Relaxed surfaces of Bi2MgS4 (C2/m)

Miller indices refer to the conventional cell with roughly a = 12.8 Å, b = 3.9 Å, c = 15.3 Å, beta = 114.3°. A slab's termination, or an adsorbate's site, needn't be the most stable one. Unless it was free, the lattice is the bulk crystal's, which may come from another functional.

A (001) slab (4 Bi, 2 Mg and 8 S atoms), relaxed in r2SCAN with the first 5 atoms held:
14
Lattice="3.9186 0 0 1.9593 6.3869 0 0 0 26.0333" pbc="T T F"
Bi 1.959 3.724 11.437
S 3.919 5.505 11.914
S 3.919 2.301 13.985
Bi 1.959 0.575 14.621
S 1.959 4.965 15.745
S 1.96 0.971 7.167
Bi 3.919 2.659 7.754
S 1.959 4.696 9.033
Mg 1.959 0.008 9.524
S 3.919 1.761 10.139
Mg 3.919 3.218 16.405
S 1.959 1.607 17.021
Bi 1.96 5.89 18.153
S 3.919 4.223 18.756

A (31-2) slab (16 Bi, 8 Mg and 32 S atoms), relaxed in r2SCAN with the first 26 atoms held:
56
Lattice="8.68 0 0 -1.2717 13.726 0 0 0 24.8565" pbc="T T F"
Bi 2.685 2.123 10.382
S 0.311 4.708 10.581
S -0.045 0.821 10.676
S 3.598 6.497 10.749
Bi 6.395 5.37 10.783
Mg 6.026 0.314 10.995
Mg 1.051 7.177 10.995
S 7.183 7.856 11.241
Bi 4.387 8.983 11.207
S 2.146 13.532 11.314
S 1.79 9.645 11.41
Bi -0.584 12.23 11.608
S 5.459 11.782 11.894
S 2.669 2.885 12.963
Bi 0.031 2.436 13.249
S 6.337 5.021 13.447
S 5.982 1.134 13.543
Bi 3.741 5.683 13.649
S 0.944 6.81 13.616
Mg 3.373 0.627 13.861
Mg 7.077 7.49 13.861
S 4.529 8.17 14.107
Bi 1.733 9.297 14.074
S 0.764 0.12 14.18
S -0.864 9.959 14.276
Bi 5.442 12.544 14.474
S 8.045 2.172 7.194
Bi 5.584 1.902 7.649
S 2.561 0.529 7.857
S 2.982 4.359 7.853
Bi 0.543 4.935 7.943
S 6.151 6.15 7.935
Mg 0.033 0.092 8.3
Mg 3.647 6.74 8.309
S 1.121 7.486 8.395
Bi 7.046 8.442 8.522
S 4.795 13.253 8.501
S 4.454 9.233 8.574
Bi 2.139 12.166 8.942
S -0.524 11.48 9.066
S 5.349 2.602 10.199
S 2.779 12.065 14.658
S -0.029 3.186 15.79
Bi 5.989 2.5 15.915
S 3.673 5.433 16.282
Bi 1.081 6.225 16.334
S 3.332 1.413 16.355
S 7.006 7.18 16.462
Mg 4.48 7.926 16.548
Mg 0.687 0.849 16.556
S 1.976 8.517 16.921
Bi 7.585 9.731 16.913
S 6.838 0.412 16.999
S 5.145 10.307 17.003
Bi 2.544 12.764 17.208
S 0.083 12.494 17.662

A (101) slab (12 Bi, 6 Mg and 24 S atoms), relaxed in r2SCAN:
42
Lattice="3.9186 0 0 0 23.4615 0 0 0 24.7927" pbc="T T F"
S 0 14.586 7.185
S 1.959 17.951 7.215
S 1.959 21.653 7.904
S 1.959 2.176 8.213
Mg 1.959 15.773 8.405
Bi 0 23.371 8.37
Bi 0 19.053 8.631
Bi 0 12.645 8.701
Mg 0 3.5 8.885
S 1.959 5.552 9.09
Bi 0 7.858 9.375
S 1.959 9.646 9.846
S 1.959 13.665 10.103
S 0 16.8 10.067
S 1.959 19.721 10.984
S 0 22.985 11.058
S 0 3.281 11.401
Bi 1.959 5.046 11.661
S 0 7.375 11.884
Bi 1.959 17.453 12.144
Mg 1.959 9.052 12.396
Mg 0 20.783 12.396
Bi 1.959 0.651 12.649
S 0 10.729 12.909
Bi 1.959 13.058 13.132
S 0 14.823 13.392
S 0 18.58 13.735
S 1.959 21.845 13.808
S 0 1.304 14.725
S 1.959 4.439 14.69
S 1.959 8.458 14.946
Bi 0 10.246 15.418
S 1.959 12.552 15.703
Mg 0 14.604 15.908
Bi 0 5.459 16.092
Bi 0 22.513 16.162
Mg 1.959 2.331 16.387
Bi 0 18.194 16.423
S 1.959 15.928 16.579
S 1.959 19.913 16.889
S 1.959 0.153 17.577
S 0 3.518 17.608

A (510) slab (24 Bi, 12 Mg and 48 S atoms), relaxed in r2SCAN with the first 34 atoms held:
84
Lattice="11.6947 0 0 -3.4472 14.6333 0 0 0 27.9892" pbc="T T F"
S 7.986 2.281 11.341
Bi 1.536 10.132 11.468
S 0.993 12.675 11.559
S 4.219 11.178 12.439
Bi 3.675 13.721 12.53
S 0.672 6.939 12.657
Bi 3.256 6.21 12.777
S 5.988 4.944 12.933
S 7.334 9.067 12.898
Mg 8.535 4.223 12.997
Mg 6.812 11.54 12.997
S -0.612 3.503 13.06
S 6.289 14.014 13.096
Bi 2.12 2.237 13.217
S 4.704 1.508 13.337
Bi -1.747 9.359 13.464
S -2.29 11.902 13.555
S 0.936 10.405 14.434
Bi 0.392 12.948 14.526
S 9.084 6.165 14.652
Bi -0.027 5.437 14.773
S 2.705 4.171 14.929
S 4.052 8.293 14.894
Mg 5.253 3.45 14.992
Mg 3.529 10.767 14.992
S 7.8 2.73 15.056
S 3.006 13.24 15.091
Bi 10.532 1.463 15.212
S 1.421 0.735 15.333
Bi 6.666 8.586 15.459
S 6.122 11.129 15.551
S 9.348 9.632 16.43
Bi 8.805 12.175 16.521
S 5.801 5.392 16.648
S 2.814 3.829 7.362
Bi 0.474 4.576 7.366
S -0.744 12.841 8.374
Bi 2.357 0.691 8.743
S 0.9 6.471 8.943
S 2.302 10.634 8.923
S 4.853 0.943 9.128
S 5.857 4.99 9.115
Mg 3.259 5.56 9.103
Mg 1.627 13.063 9.203
S -0.428 3.022 9.349
Bi 8.707 3.708 9.322
S 4.305 13.473 9.613
Bi 4.722 10.994 9.763
S 7.556 11.923 10.476
S 3.988 7.637 10.626
Bi 7.043 14.394 10.63
Mg -1.557 12.222 10.763
Mg 0.108 5.085 10.931
S 9.224 5.628 10.871
Bi 6.475 6.681 10.925
S -1.019 9.763 10.921
Bi 5.305 2.88 11.057
S 2.671 4.203 11.145
S 1.43 0.109 11.173
S -0.578 3.47 16.845
S 0.664 7.565 16.816
Bi 8.483 4.794 16.932
Bi 7.312 0.993 17.064
S 4.564 2.045 17.118
Mg 1.986 2.588 17.058
S -0.335 12.544 17.068
Mg 0.203 10.085 17.226
S 9.8 0.037 17.363
Bi 3.297 7.913 17.359
S 2.785 10.384 17.513
Bi 5.619 11.313 18.226
S 6.035 8.834 18.377
S 2.521 4.652 18.64
Bi 5.08 3.966 18.667
Mg 8.714 9.244 18.787
Mg 10.529 2.113 18.886
S 7.931 2.684 18.874
S 8.935 6.73 18.861
S 1.193 1.203 19.046
S 8.039 11.673 19.066
Bi -0.264 6.983 19.246
S -0.61 9.466 19.615
Bi 1.62 3.097 20.623
S -0.721 3.844 20.627
